Relaxed crystal structures

Sc11Ti8Sb8Te3 (I4/mmm), relaxed in PBEsol:
{"group": "I4/mmm", "cell": {"a": 4.025, "c": 78.25}, "sites": [["Sc", "2a", 0, 0, 0], ["Te", "2b", 0, 0, 0.5], ["Te", "4e", 0, 0, 0.0363], ["Sc", "4e", 0, 0, 0.4574], ["Sc", "4e", 0, 0, 0.0727], ["Sb", "4e", 0, 0, 0.4199], ["Ti", "8g", 0, 0.5, 0.1056], ["Sb", "4e", 0, 0, 0.1311], ["Sc", "4e", 0, 0, 0.3611], ["Sc", "4e", 0, 0, 0.1685], ["Sb", "4e", 0, 0, 0.3236], ["Ti", "8g", 0, 0.5, 0.2019], ["Sb", "4e", 0, 0, 0.2273], ["Sc", "4e", 0, 0, 0.2648]]}
